Relaxed structures from a DFT study of an extra Cl atom in amorphous Ti35Si22N43

They can include metastable forms, forms that only their symmetry keeps from distorting, and reference structures, such as a clean host or a free molecule. Many lattices were held, and may come from another functional. Learned potentials proposed many of the starting structures, and made any amorphous part.

A cell of the glass with one added Cl atom (1 Cl, 50 N, 26 Si and 40 Ti atoms), relaxed in r2SCAN:
117
Lattice="10.9218 0.0246 -0.2011 0.0218 11.1882 -0.069 -0.2009 -0.0712 10.9122" pbc="T T T"
Ti 9.298 5.088 -0.049
N 9.425 7.175 0.06
Ti 9.744 9.061 0.109
Si 8.138 0.511 0.169
Ti 10.227 2.145 0.311
N 4.654 1.021 0.356
Ti 6.893 9.485 0.366
N 0.751 9.631 0.397
N 6.535 7.497 0.524
Ti 4.245 10.09 0.611
Ti 3.172 6.193 0.824
Ti 6.067 5.527 0.912
N 3.379 8.299 0.851
Si 1.046 0.021 1.104
N 9.057 3.478 1.131
N 1.214 6.864 1.181
N 6.129 3.336 1.265
Si 1.701 8.499 1.341
N 3.113 2.99 1.504
Ti 6.277 1.107 1.673
Si 3.64 1.368 1.736
Ti 8.221 7.348 1.766
N 2.601 0.005 1.928
Si 1.42 3.168 1.912
N 5.818 10.227 1.927
N 10.738 0.618 1.972
Si 0.029 5.852 2.006
N 9.222 9.239 2.015
Ti 9.011 11.186 2.243
N 4.39 5.722 2.297
Ti 7.746 3.664 2.519
N 7.428 5.614 2.538
Ti 4.755 3.715 2.784
N 0.868 4.586 2.811
N 10.194 6.899 3.038
N 1.215 9.012 2.963
N 4.676 1.567 3.126
Si 10.469 8.648 3.089
N 7.783 1.416 3.182
Si 5.961 9.423 3.423
N 1.322 2.233 3.532
N 7.01 8.033 3.481
Ti 4.236 6.854 3.937
Ti 2.804 10.11 3.853
Si 7.059 6.379 4.038
N 4.387 8.858 3.962
Ti 0.65 0.407 4.058
N 6.397 3.512 4.111
Si 0.351 3.593 4.13
N 9.552 3.427 4.168
Ti 6.166 1.462 4.497
Si 8.881 1.861 4.457
N 3.712 3.925 4.481
Ti 3.082 1.954 4.599
N 9.782 8.738 4.694
Si 9.901 6.957 4.794
N 6.624 10.456 4.758
N 10.01 0.643 4.912
N 5.657 6.053 5.027
N 8.379 6.232 5.17
N 3.814 0.187 5.344
N 2.928 6.515 5.3
Ti 7.721 8.812 5.331
N 1.366 10.062 5.319
N 1.207 4.008 5.55
Ti 5.416 4.081 5.588
Si 2.722 4.806 5.56
Ti 4.866 9.66 5.884
N 8.02 1.945 5.955
N 0.268 6.643 6.021
Ti 1.745 8.096 6.028
Ti 8.639 4.123 6.134
Ti 10.511 10.103 6.123
N 5.371 2.178 6.225
N 6.054 8.17 6.323
Ti 2.16 0.187 6.696
Ti 7.605 11.134 6.773
Si 4.533 0.849 6.894
Ti 9.912 1.609 6.904
Ti 7.072 6.465 6.903
Ti 4.431 6.941 6.874
Si 0.47 3.628 7.11
N 3.521 4.403 7.106
N 6.807 4.46 7.119
Si 3.029 2.664 7.47
N 5.747 10.967 7.513
Ti 6.899 2.569 7.628
Si 0.359 5.921 7.58
Si 8.75 8.49 7.573
N 0.407 0.403 7.737
Si 3.311 9.153 7.753
Si 9.179 5.661 8.272
Si 0.157 8.48 8.265
Ti 6.034 8.997 8.277
N 5.778 6.892 8.552
Si 2.242 7.281 8.589
Si 9.397 3.333 8.808
Ti 5.713 4.83 8.915
Si 8.525 1.145 8.988
Ti 1.128 2.033 9.037
Ti 2.495 4.794 9.004
Ti 10.733 10.753 9.121
N 5.69 2.685 9.231
N 2.963 2.762 9.217
Si 8.153 9.944 9.249
Cl 2.631 10.634 9.365
Ti 5.786 0.473 9.68
Ti 7.55 7.015 9.721
N 5.136 9.6 10.002
N 7.12 5.019 10.249
Ti 0.185 6.635 10.158
Ti 4.668 7.523 10.222
N 4.191 5.186 10.37
Si 0.495 4.157 10.465
N 0.617 0.934 10.624
Ti 4.355 3.012 10.644
Ti 7.273 2.967 10.611

A cell of the glass after its guest was taken out (50 N, 26 Si and 40 Ti atoms), relaxed in r2SCAN:
116
Lattice="10.9218 0.0246 -0.2011 0.0218 11.1882 -0.069 -0.2009 -0.0712 10.9122" pbc="T T T"
Ti 9.295 5.083 -0.047
N 9.422 7.176 0.052
Ti 9.744 9.063 0.094
Si 8.126 0.509 0.154
N 4.6 0.998 0.328
Ti 10.268 2.135 0.284
Ti 6.881 9.493 0.35
N 0.788 9.602 0.355
N 6.532 7.496 0.519
Ti 4.26 10.078 0.667
Ti 3.173 6.184 0.842
Ti 6.069 5.514 0.914
N 3.385 8.284 0.887
Si 1.101 11.178 0.999
N 9.064 3.435 1.106
N 1.209 6.854 1.189
N 6.122 3.327 1.257
Si 1.703 8.486 1.35
N 3.111 2.986 1.514
Ti 6.266 1.107 1.663
Si 3.631 1.362 1.734
Ti 8.22 7.346 1.757
N 10.765 0.606 1.922
Si 1.416 3.153 1.915
N 5.818 10.216 1.934
N 2.635 11.17 1.861
Si 0.019 5.843 2.009
N 9.219 9.245 2.001
Ti 9.008 0.006 2.285
N 4.399 5.716 2.307
Ti 7.747 3.641 2.505
N 7.439 5.601 2.53
Ti 4.747 3.703 2.789
N 0.864 4.574 2.807
N 10.192 6.901 3.04
N 1.201 9.023 2.961
N 4.674 1.552 3.125
Si 10.459 8.651 3.082
N 7.788 1.407 3.172
Si 5.969 9.414 3.432
N 1.325 2.223 3.547
N 7.011 8.023 3.48
Ti 4.251 6.851 3.946
Ti 2.81 10.114 3.86
Ti 0.664 0.385 4.031
Si 7.069 6.367 4.03
N 4.391 8.86 3.977
N 6.399 3.498 4.109
Si 0.355 3.589 4.134
N 9.556 3.42 4.17
Si 8.886 1.852 4.449
Ti 6.171 1.451 4.494
N 3.711 3.926 4.486
Ti 3.091 1.931 4.61
N 9.769 8.743 4.686
Si 9.896 6.964 4.793
N 6.631 10.451 4.762
N 10.028 0.642 4.895
N 5.67 6.045 5.024
N 8.38 6.232 5.174
N 2.94 6.534 5.316
Ti 7.719 8.799 5.339
N 1.37 10.053 5.328
N 3.815 0.18 5.382
N 1.202 4.043 5.545
Ti 5.421 4.076 5.586
Si 2.728 4.82 5.562
Ti 4.884 9.671 5.878
N 8.028 1.932 5.952
N 0.265 6.665 6.026
Ti 1.722 8.096 6.014
Ti 8.638 4.117 6.135
Ti 10.508 10.106 6.102
N 5.372 2.171 6.232
N 6.035 8.17 6.335
Ti 2.152 0.191 6.741
Ti 7.61 11.129 6.78
Si 4.527 0.854 6.93
Ti 9.927 1.612 6.89
Ti 7.054 6.465 6.901
Ti 4.397 6.978 6.924
Si 0.469 3.646 7.1
N 3.523 4.425 7.111
N 6.805 4.459 7.119
Si 3.02 2.689 7.477
N 5.747 10.957 7.505
Ti 6.901 2.567 7.626
Si 0.365 5.933 7.586
Si 8.754 8.486 7.577
N 0.433 0.408 7.755
Si 3.258 9.274 7.853
Si 9.178 5.668 8.269
Si 0.17 8.508 8.255
Ti 6.011 9.002 8.286
N 5.772 6.896 8.563
Si 2.241 7.346 8.617
Si 9.411 3.337 8.796
Ti 5.703 4.829 8.908
Si 8.538 1.147 8.979
Ti 1.125 2.059 9.03
Ti 2.502 4.838 9.012
Ti 10.714 10.765 9.104
N 5.683 2.68 9.227
N 2.953 2.791 9.217
Si 8.134 9.938 9.243
Ti 5.749 0.473 9.676
Ti 7.532 7.016 9.724
N 5.06 9.62 9.991
N 7.119 5.015 10.245
Ti 0.186 6.661 10.159
Ti 4.652 7.531 10.236
N 4.189 5.193 10.379
Si 0.497 4.173 10.456
N 0.724 0.875 10.562
Ti 4.356 3.007 10.647
Ti 7.274 2.957 10.606

A cell of the glass after its guest was taken out (50 N, 26 Si and 40 Ti atoms), relaxed in r2SCAN:
116
Lattice="10.9218 0.0246 -0.2011 0.0218 11.1882 -0.069 -0.2009 -0.0712 10.9122" pbc="T T T"
Ti 9.869 9.033 -0.087
Ti 9.273 5.048 -0.047
N 9.425 7.161 -0.019
Si 8.114 0.553 0.123
Ti 10.296 2.086 0.242
N 4.588 0.998 0.335
Ti 6.92 9.497 0.363
N 0.954 9.582 0.357
N 6.557 7.492 0.514
Ti 4.264 10.075 0.699
Ti 6.08 5.503 0.905
Ti 3.18 6.168 0.873
N 3.431 8.244 0.942
Si 1.152 11.167 1.017
N 9.077 3.353 1.075
N 6.121 3.334 1.249
N 1.215 6.841 1.218
Si 1.751 8.453 1.401
N 3.108 2.994 1.522
Ti 6.265 1.123 1.664
Si 3.637 1.371 1.748
Ti 8.268 7.352 1.689
N 10.792 0.605 1.894
Si 1.414 3.149 1.926
N 9.258 9.24 1.877
N 5.835 10.226 1.929
N 2.659 11.177 1.937
Si 0.005 5.847 2.025
Ti 9.051 11.187 2.151
N 4.415 5.717 2.325
Ti 7.768 3.634 2.496
N 7.485 5.599 2.488
Ti 4.773 3.72 2.775
N 0.848 4.57 2.801
N 1.198 9.021 2.978
N 4.691 1.578 3.126
N 10.198 6.921 3.052
Si 10.437 8.675 3.054
N 7.812 1.378 3.157
N 7.009 8.037 3.447
Si 5.947 9.416 3.426
N 1.328 2.238 3.56
Ti 2.794 10.084 3.881
Ti 0.664 0.392 4.038
Si 7.101 6.375 3.98
Ti 4.253 6.84 3.975
N 4.378 8.852 3.964
N 6.433 3.505 4.099
Si 0.347 3.601 4.14
N 9.548 3.412 4.156
Si 8.892 1.838 4.442
Ti 6.193 1.464 4.48
N 3.703 3.958 4.498
Ti 3.124 1.965 4.584
N 9.724 8.792 4.661
Si 9.888 7.015 4.805
N 6.586 10.452 4.764
N 10.045 0.648 4.916
N 5.708 6.035 4.96
N 8.38 6.252 5.164
N 3.784 0.193 5.343
Ti 7.673 8.803 5.292
N 1.346 10.072 5.337
N 2.94 6.565 5.38
N 1.164 4.114 5.548
Ti 5.425 4.102 5.559
Si 2.718 4.843 5.588
Ti 4.807 9.671 5.905
N 8.028 1.923 5.95
Ti 8.603 4.103 6.117
N 0.238 6.773 6.088
Ti 1.735 8.149 6.102
Ti 10.515 10.129 6.138
N 5.347 2.181 6.194
N 5.93 8.16 6.351
Ti 2.139 0.248 6.713
Ti 7.548 11.127 6.761
Si 4.499 0.871 6.897
Ti 9.939 1.562 6.88
Ti 6.999 6.487 6.875
Ti 4.276 7.045 7.037
Si 0.441 3.654 7.094
N 3.502 4.441 7.138
N 6.771 4.472 7.113
Si 2.988 2.704 7.503
Si 8.542 8.549 7.532
N 5.704 10.979 7.516
Ti 6.844 2.571 7.601
Si 0.359 5.978 7.623
N 0.422 0.315 7.821
Si 3.222 9.439 7.95
Si 9.155 5.615 8.245
Si 10.706 8.451 8.247
Ti 5.974 9.015 8.309
N 5.731 6.902 8.584
Si 2.155 7.478 8.692
Si 9.411 3.293 8.782
Si 8.483 1.146 8.944
Ti 5.652 4.838 8.88
Ti 1.058 1.998 9.012
Ti 2.457 4.847 9.031
N 5.639 2.685 9.216
N 2.897 2.815 9.24
Si 8.113 10.007 9.235
Ti 1.085 10.3 9.227
Ti 5.706 0.464 9.677
Ti 7.488 6.969 9.71
N 5.063 9.621 10.035
N 7.111 5.008 10.212
Ti 0.202 6.567 10.202
Ti 4.66 7.546 10.269
N 4.17 5.193 10.394
N 0.883 0.778 10.531
Si 0.471 4.099 10.463
Ti 4.309 3.023 10.643
Ti 7.225 2.979 10.586

A cell of the glass after its guest was taken out (50 N, 26 Si and 40 Ti atoms), relaxed in r2SCAN:
116
Lattice="10.9218 0.0246 -0.2011 0.0218 11.1882 -0.069 -0.2009 -0.0712 10.9122" pbc="T T T"
Ti 9.301 5.08 -0.082
N 9.427 7.163 0.019
Ti 9.781 9.036 0.04
Si 8.113 0.547 0.14
Ti 10.274 2.149 0.294
N 0.804 9.634 0.33
N 4.622 1.042 0.408
Ti 6.91 9.513 0.352
N 6.536 7.518 0.5
Ti 4.267 10.117 0.671
Ti 3.193 6.206 0.786
Ti 6.072 5.54 0.887
N 3.392 8.325 0.869
Si 1.074 0.017 1.057
N 9.056 3.454 1.098
N 1.226 6.864 1.167
N 6.118 3.364 1.261
Si 1.707 8.506 1.323
N 3.117 3.038 1.529
Ti 6.267 1.124 1.677
Ti 8.223 7.357 1.723
Si 3.622 1.411 1.78
N 2.603 0.024 1.934
N 10.76 0.63 1.916
Si 1.423 3.171 1.925
N 9.194 9.256 1.939
N 5.825 10.244 1.926
Si 0.042 5.843 1.996
Ti 9.002 0.025 2.271
N 4.392 5.749 2.271
Ti 7.727 3.663 2.493
N 7.433 5.622 2.502
Ti 4.744 3.759 2.821
N 0.872 4.586 2.832
N 1.181 9.04 2.926
N 10.176 6.911 2.991
Si 10.437 8.666 3.038
N 7.802 1.462 3.147
N 4.652 1.611 3.168
Si 5.967 9.438 3.424
N 7.01 8.043 3.453
N 1.346 2.216 3.551
Ti 4.238 6.886 3.923
Ti 2.794 10.113 3.876
Ti 0.648 0.376 4.017
Si 7.063 6.388 4.001
N 4.391 8.877 3.954
N 6.385 3.537 4.122
N 9.622 3.432 4.227
Si 0.421 3.589 4.173
Si 8.893 1.877 4.43
Ti 6.186 1.581 4.494
N 3.711 3.975 4.502
N 9.743 8.739 4.641
Ti 3.065 1.998 4.703
Si 9.885 6.965 4.747
N 6.621 10.462 4.749
N 9.998 0.63 4.866
N 5.667 6.068 4.981
N 8.371 6.237 5.148
N 2.892 6.592 5.244
Ti 7.705 8.808 5.318
N 1.314 10.013 5.306
N 3.75 0.181 5.367
N 1.357 3.913 5.602
Si 2.787 4.884 5.629
Ti 5.372 4.16 5.653
N 8.011 1.954 5.926
Ti 4.866 9.693 5.888
N 0.259 6.628 5.959
Ti 1.715 8.097 6.017
Ti 8.66 4.143 6.145
Ti 10.448 10.089 6.078
N 5.261 2.234 6.223
N 6.009 8.175 6.319
Ti 7.615 11.128 6.738
Ti 2.11 -0.013 6.816
Ti 9.94 1.641 6.836
Si 4.489 0.873 6.866
Ti 7.047 6.493 6.879
Ti 4.343 6.924 6.961
Si 0.472 3.663 7.111
N 6.833 4.478 7.11
N 3.765 4.862 7.108
N 5.762 10.983 7.433
Si 0.354 5.943 7.534
Ti 6.86 2.567 7.594
Si 8.726 8.507 7.56
N 0.349 0.378 7.685
Si 3.27 9.201 7.87
Si 9.178 5.688 8.248
Ti 6.026 9.031 8.25
Si 0.143 8.479 8.281
N 5.761 6.918 8.554
Si 2.226 7.286 8.654
Si 3.345 1.024 8.834
Si 9.386 3.349 8.771
Ti 5.674 4.843 8.845
Si 8.526 1.166 8.945
Ti 2.591 4.665 8.86
Ti 1.102 2.017 8.976
Ti 10.694 10.755 9.079
N 5.701 2.734 9.238
Si 8.136 9.966 9.242
N 2.912 2.692 9.302
Ti 5.696 0.501 9.632
Ti 7.518 7.018 9.706
N 5.081 9.659 10
N 7.115 5.033 10.217
Ti 0.206 6.588 10.156
Ti 4.659 7.597 10.201
N 4.189 5.157 10.349
Si 0.509 4.139 10.402
N 0.658 0.886 10.541
Ti 7.27 2.999 10.588
Ti 4.383 3.062 10.682

A cell of the glass after its guest was taken out (50 N, 26 Si and 40 Ti atoms), relaxed in r2SCAN:
116
Lattice="10.9218 0.0246 -0.2011 0.0218 11.1882 -0.069 -0.2009 -0.0712 10.9122" pbc="T T T"
Ti 9.297 5.058 -0.079
Ti 9.898 9.022 -0.137
N 9.444 7.159 -0.006
Si 8.089 0.594 0.108
Ti 10.283 2.098 0.236
Ti 6.93 9.525 0.347
N 0.961 9.569 0.333
N 4.601 1.104 0.426
N 6.506 7.517 0.518
Ti 4.286 10.206 0.686
Ti 6.033 5.536 0.905
N 3.487 8.458 0.887
Ti 3.002 5.362 0.961
Si 1.103 11.162 1.014
N 9.055 3.382 1.087
N 1.353 6.754 1.162
N 6.123 3.377 1.269
Si 1.834 8.409 1.326
N 3.099 3.181 1.518
Ti 6.266 1.154 1.691
Ti 8.234 7.393 1.659
Si 3.599 1.497 1.791
N 9.256 9.259 1.828
N 10.76 0.609 1.914
Si 1.35 3.161 1.904
N 5.863 10.292 1.932
N 2.601 0.093 1.978
Si 0.041 5.845 1.979
Ti 8.991 0.013 2.224
N 4.417 5.711 2.307
Ti 7.756 3.673 2.493
N 7.48 5.638 2.462
N 0.868 4.593 2.826
Ti 4.819 3.761 2.868
N 1.229 8.974 2.901
N 10.197 6.923 2.978
Si 10.455 8.672 2.986
N 7.804 1.447 3.149
N 4.64 1.672 3.16
N 7.012 8.067 3.427
Si 5.953 9.45 3.414
N 1.352 2.244 3.543
Ti 2.78 10.104 3.832
Ti 4.255 6.873 3.925
N 4.383 8.882 3.948
Ti 0.629 0.414 4.016
Si 7.094 6.404 3.962
N 9.616 3.434 4.204
N 6.429 3.542 4.152
Si 0.418 3.611 4.177
Si 8.883 1.881 4.431
Ti 6.174 1.554 4.524
N 3.721 4.014 4.536
N 9.723 8.778 4.595
Ti 3.078 2.045 4.694
Si 9.882 7.004 4.736
N 6.596 10.473 4.753
N 9.997 0.638 4.883
N 5.704 6.071 4.937
N 8.374 6.269 5.137
N 3.757 0.209 5.312
N 2.9 6.64 5.27
Ti 7.689 8.815 5.286
N 1.283 10.014 5.254
N 1.337 3.988 5.597
Ti 5.392 4.193 5.643
Si 2.789 4.928 5.652
N 8.01 1.958 5.94
Ti 4.831 9.705 5.883
N 0.228 6.714 6.009
Ti 1.7 8.12 6.034
Ti 8.64 4.133 6.144
Ti 10.445 10.104 6.079
N 5.22 2.252 6.239
N 5.931 8.178 6.341
Ti 2.081 0.071 6.636
Ti 7.571 11.14 6.718
Ti 9.956 1.588 6.838
Si 4.448 0.883 6.877
Ti 7.014 6.53 6.882
Si 0.446 3.656 7.093
N 6.804 4.504 7.124
Ti 4.261 6.973 7.071
N 3.736 4.931 7.156
N 5.733 11.008 7.44
Si 8.584 8.553 7.547
Ti 6.796 2.589 7.578
Si 0.343 5.959 7.559
N 0.339 0.278 7.74
Si 3.208 9.346 7.85
Si 9.157 5.663 8.246
Ti 5.987 9.061 8.266
Si -0.121 8.467 8.434
N 5.686 6.941 8.607
Si 2.135 7.419 8.658
Si 9.411 3.322 8.759
Si 3.252 0.944 8.851
Si 8.48 1.18 8.917
Ti 2.542 4.617 8.868
Ti 5.588 4.862 8.857
Ti 1.006 1.995 8.982
N 5.669 2.737 9.214
Si 8.118 10.044 9.226
Ti 1.2 10.422 9.226
N 2.835 2.641 9.304
Ti 5.649 0.502 9.626
Ti 7.452 6.99 9.716
N 5.079 9.64 10.028
N 7.107 5.04 10.204
Ti 0.221 6.541 10.185
Ti 4.62 7.653 10.323
N 4.103 5.131 10.395
N 0.679 0.777 10.532
Si 0.528 4.084 10.471
Ti 7.22 3.044 10.584
Ti 4.371 3.021 10.671

A cell of the glass with one added Cl atom (1 Cl, 50 N, 26 Si and 40 Ti atoms), relaxed in r2SCAN:
117
Lattice="11.4651 0.0231 -0.1139 0.0274 11.0748 -0.0716 -0.1102 -0.068 10.8842" pbc="T T T"
N 7.278 4.918 0.048
Ti 4.017 6.812 -0.036
Ti 0.362 1.894 0.072
N 4.043 3.166 0.124
N 6.895 9.717 0.117
Si 7.445 2.075 0.178
Si 6.597 6.559 0.167
Ti 1.792 9.522 0.502
N 4.704 0.286 0.626
Ti 10.59 8.312 0.612
Ti 2.645 4.374 0.817
Ti 5.598 4.207 0.931
Si 6.395 0.099 1.009
Ti 3.037 1.652 1.037
N 3.673 8.521 0.974
Si 9.509 2.253 1.224
Ti 8.071 8.317 1.194
Ti 8.793 5.125 1.358
N 9.524 9.876 1.434
N 1.457 2.845 1.597
N 3.936 5.72 1.797
N 9.513 6.957 1.872
Ti 0.005 4.127 2.079
Ti 2.222 7.322 2.065
N 0.613 8.55 2.089
Ti 3.857 10.234 2.127
Ti 5.342 7.37 2.233
Si 9.978 10.926 2.741
N 6.327 0.058 2.767
N 9.071 1.371 2.785
N 3.156 1.013 2.918
N 5.351 3.539 2.943
N 0.788 5.851 2.885
N 7.316 8.344 3.017
N 8.204 4.619 3.132
N 0.173 0.178 3.18
Ti 10.938 7.335 3.243
Si 4.423 4.98 3.3
Ti 1.266 1.774 3.352
Ti 4.929 1.582 3.495
N 4.748 9.011 3.468
Si 6.341 9.601 3.529
Ti 9.254 3.068 3.742
N 11.197 3.383 3.733
Ti 8.005 6.538 3.668
Ti 1.214 9.69 3.696
N 5.612 6.135 3.932
N 2.527 7.34 4.064
N 3.054 4.58 4.198
N 9.289 10.323 4.199
Ti 7.695 0.679 4.332
Si 1.846 5.765 4.258
Ti 6.703 4.089 4.377
Si 3.575 8.494 4.658
N 9.503 6.899 4.907
N 2.839 10.034 4.922
N 7.619 2.518 5.017
N 0.172 8.76 5.15
Ti 8.418 8.847 5.204
N 6.741 9.986 5.159
N 4.267 1.458 5.383
N 1.538 2.355 5.408
Si 0.321 3.599 5.425
Si 5.861 6.895 5.545
Ti 4.832 10.551 5.45
Ti 3.441 3.247 5.73
N 0.928 5.31 5.717
Si 9.556 0.037 5.917
N 5.379 3.825 5.85
N 4.627 8.136 5.947
Ti 2.417 0.665 5.983
Ti 11.109 7.146 6.094
Ti 5.935 2.004 6.395
N 10.572 3.288 6.435
Si -0.037 9.86 6.548
Ti 8.303 6.305 6.578
Ti 8.675 2.45 6.79
Si 5.04 5.165 6.835
Ti 7.266 10.362 7.078
N 3.365 4.839 7.162
N 1.15 10.955 7.172
Ti 11.255 1.562 7.323
N 8.228 4.49 7.31
Si 1.855 5.57 7.254
N 8.18 8.435 7.364
N 1.911 7.238 7.513
N 9.984 6.53 7.717
Ti 3.947 8.306 7.823
N 11.163 8.765 7.757
Si 4.747 -0.003 8.034
Ti 10.14 4.56 7.969
Si 3.281 2.143 8.091
Si 9.304 0.257 8.295
Si 9.601 8.115 8.342
N 0.823 4.779 8.422
N 5.7 4.915 8.402
N 5.6 9.565 8.447
Si 7.222 1.41 8.678
Si 1.151 8.138 8.749
Ti 2.212 0.043 8.946
Si 5.448 6.59 8.92
Si 1.275 3.091 9.016
Ti 7.345 3.968 9.106
Si 9.627 2.364 9.317
Ti 3.973 4.278 9.293
Ti 6.996 8.451 9.255
N 2.478 9.158 9.303
Ti 4.973 1.692 10.012
Si 0.82 5.659 10.031
N 9.031 8.446 9.961
N 2.554 5.515 10.162
N 0.498 7.379 10.174
Ti 4.482 9.601 10.245
Cl 11.138 10.485 10.252
Si 10.442 4.3 10.524
Ti 8.651 10.535 10.562
N 1.901 0.475 10.842

A cell of the glass after its guest was taken out (50 N, 26 Si and 40 Ti atoms), relaxed in r2SCAN:
116
Lattice="11.4651 0.0231 -0.1139 0.0274 11.0748 -0.0716 -0.1102 -0.068 10.8842" pbc="T T T"
Ti 0.223 1.925 0.023
Ti 4.006 6.77 0.019
N 7.242 4.911 0.096
Si 7.393 2.035 0.188
N 3.984 3.088 0.172
Si 6.604 6.571 0.183
N 6.932 9.725 0.152
Ti 1.719 9.555 0.457
N 4.641 0.215 0.643
Ti 10.62 8.263 0.596
Ti 2.86 1.464 0.864
Ti 5.572 4.171 0.926
Ti 2.675 4.333 0.903
Si 6.345 0.083 1.016
N 3.588 8.514 0.962
Ti 8.083 8.296 1.201
Si 9.442 2.295 1.264
N 9.675 9.978 1.342
Ti 8.763 5.088 1.417
N 1.386 2.798 1.475
N 3.978 5.698 1.83
N 9.532 6.969 1.885
Ti 0.002 4.189 1.987
Ti 2.233 7.367 2.102
N 0.612 8.561 2.087
Ti 3.77 10.215 2.209
Ti 5.421 7.321 2.283
Si 10.028 10.98 2.743
N 6.35 0.072 2.769
N 3.157 1.103 2.821
N 9.13 1.437 2.84
N 0.808 5.879 2.887
N 5.413 3.541 2.96
N 7.38 8.365 3.047
N 0.22 0.203 3.222
Ti 1.276 1.81 3.273
N 8.319 4.596 3.262
Si 4.46 4.958 3.328
Ti 10.943 7.342 3.268
N 4.808 8.945 3.424
Ti 4.915 1.596 3.456
Si 6.371 9.613 3.528
N 11.332 3.402 3.629
Ti 8.024 6.543 3.698
Ti 1.222 9.665 3.669
Ti 9.359 3.081 3.958
N 5.646 6.116 3.976
N 2.59 7.299 4.095
N 3.057 4.523 4.172
N 9.313 10.33 4.172
Ti 7.721 0.686 4.347
Si 1.876 5.749 4.254
Ti 6.736 4.078 4.41
Si 3.615 8.494 4.628
N 2.901 10.072 4.771
N 9.508 6.919 4.934
N 7.607 2.502 5.082
N 0.208 8.715 5.134
Ti 8.436 8.872 5.204
N 6.762 10.009 5.169
N 4.302 1.48 5.367
Si 0.351 3.626 5.352
Ti 4.867 10.578 5.438
N 1.503 2.328 5.465
Si 5.865 6.909 5.586
N 0.957 5.308 5.716
Ti 3.472 3.247 5.75
Si 9.579 0.008 5.937
N 5.395 3.834 5.888
N 4.641 8.175 5.949
Ti 2.461 0.68 5.974
N 10.413 3.346 6.13
Ti 11.099 7.125 6.109
Ti 5.975 2.005 6.431
Si -0.019 9.818 6.516
Ti 8.284 6.354 6.61
Ti 8.713 2.366 6.82
Si 5.05 5.168 6.882
Ti 11.349 1.618 7.071
Ti 7.349 10.409 7.106
N 1.199 10.894 7.074
N 3.371 4.828 7.183
N 8.204 4.537 7.312
Si 1.865 5.568 7.271
N 8.19 8.485 7.395
N 1.939 7.234 7.539
N 9.97 6.565 7.743
Ti 10.122 4.579 7.8
Ti 3.937 8.292 7.823
N 11.185 8.783 7.778
Si 4.723 -0.002 8.011
Si 3.175 2.126 8.132
Si 9.565 0.28 8.418
N 0.799 4.818 8.433
Si 9.618 8.152 8.359
N 5.686 4.914 8.46
N 5.544 9.568 8.473
Si 7.309 1.388 8.742
Si 1.149 8.129 8.762
Ti 2.087 0.026 8.916
Si 1.102 3.068 8.903
Si 5.436 6.602 8.957
Ti 7.369 3.989 9.132
Si 9.709 2.48 9.199
Ti 3.952 4.234 9.327
Ti 6.985 8.517 9.271
N 2.453 9.173 9.299
Ti 4.879 1.621 10.038
N 9.101 8.516 9.987
Si 0.803 5.631 10.072
N 2.538 5.449 10.225
N 0.505 7.376 10.193
Ti 4.349 9.592 10.25
Si 10.287 4.384 10.463
Ti 8.668 10.543 10.59
N 1.358 0.281 10.78

A cell of the glass after its guest was taken out (50 N, 26 Si and 40 Ti atoms), relaxed in r2SCAN:
116
Lattice="11.4651 0.0231 -0.1139 0.0274 11.0748 -0.0716 -0.1102 -0.068 10.8842" pbc="T T T"
Ti 0.286 2.029 0.013
N 7.239 4.976 0.04
Ti 4.023 6.808 -0.045
N 1.692 0.38 0.102
N 4.039 3.13 0.128
Si 7.425 2.065 0.171
Si 6.61 6.632 0.178
N 7.078 9.812 0.171
Ti 10.72 8.085 0.433
N 4.632 0.197 0.624
Ti 2.668 4.385 0.788
Ti 2.94 1.587 0.934
Ti 5.593 4.203 0.902
Si 6.351 0.112 0.995
N 3.69 8.499 0.977
Ti 0.375 10.441 1.052
Si 9.495 2.26 1.25
Ti 8.14 8.392 1.2
Ti 8.743 5.125 1.349
N 9.714 9.987 1.414
N 1.446 2.896 1.53
Ti 11.45 4.237 1.834
N 3.995 5.714 1.754
N 9.507 6.93 1.802
Ti 2.152 7.578 2.018
N 0.467 8.578 2.12
Ti 5.348 7.391 2.22
Ti 3.672 10.139 2.166
N 6.406 0.12 2.752
N 3.136 1.086 2.835
N 9.092 1.422 2.842
Si 9.97 10.983 2.839
N 5.368 3.544 2.927
N 0.746 5.92 2.875
N 7.372 8.386 2.999
N 0.198 0.163 3.104
N 8.203 4.649 3.152
Ti 10.847 7.311 3.232
Ti 1.251 1.851 3.253
Si 4.432 4.986 3.268
Ti 4.91 1.579 3.432
N 4.8 9.058 3.427
Si 6.396 9.652 3.493
N 11.248 3.444 3.663
Ti 7.917 6.533 3.711
Ti 1.209 9.585 3.727
Ti 9.296 3.135 3.761
N 5.619 6.14 3.923
N 2.548 7.349 4.027
N 3.051 4.583 4.15
Si 1.846 5.783 4.211
N 9.323 10.392 4.3
Ti 7.713 0.722 4.381
Ti 6.683 4.077 4.372
Si 3.605 8.502 4.603
N 2.871 10.058 4.799
N 9.457 6.879 4.918
N 7.657 2.556 5.047
N 6.778 10.001 5.146
N 0.117 8.702 5.152
Ti 8.464 8.876 5.254
N 4.303 1.489 5.352
N 1.542 2.333 5.371
Si 0.34 3.597 5.382
Ti 4.865 10.588 5.379
Si 5.851 6.891 5.538
Ti 3.454 3.255 5.704
N 0.95 5.3 5.694
Ti 2.462 0.666 5.943
N 5.392 3.835 5.859
N 4.644 8.159 5.902
Si 9.521 0.03 6.114
Ti 11.085 7.091 6.09
Ti 5.959 2.015 6.405
N 10.576 3.272 6.384
Si -0.043 9.795 6.538
Ti 8.28 6.279 6.603
Ti 8.747 2.458 6.768
Si 5.052 5.167 6.856
N 1.219 10.858 7.027
Ti 7.187 10.322 7.089
N 3.375 4.812 7.162
Si 1.862 5.555 7.245
Ti 11.393 1.505 7.305
N 8.213 4.465 7.334
N 8.172 8.443 7.411
N 1.942 7.218 7.482
N 9.962 6.497 7.711
Ti 3.946 8.211 7.778
N 11.187 8.71 7.763
Si 4.715 -0.013 7.978
Ti 10.141 4.538 7.965
Si 3.172 2.051 8.122
Si 9.611 8.093 8.345
N 0.801 4.799 8.417
N 5.727 4.913 8.418
N 5.516 9.566 8.521
Si 7.307 1.269 8.706
Si 1.196 8.102 8.759
Si 1.252 3.111 8.949
Si 5.496 6.596 8.92
Ti 2.029 11.017 8.92
N 2.586 9.101 9.135
Si 9.58 2.033 9.184
Ti 7.367 3.92 9.153
Si 10.826 11.014 9.191
Ti 3.988 4.215 9.263
Ti 7.022 8.549 9.338
Ti 4.954 1.646 10.015
N 9.114 8.467 9.975
Si 0.845 5.544 10.079
N 2.618 5.488 10.095
N 0.505 7.264 10.119
Ti 4.27 9.6 10.215
Si 10.184 4.144 10.43
Ti 8.879 10.696 10.588
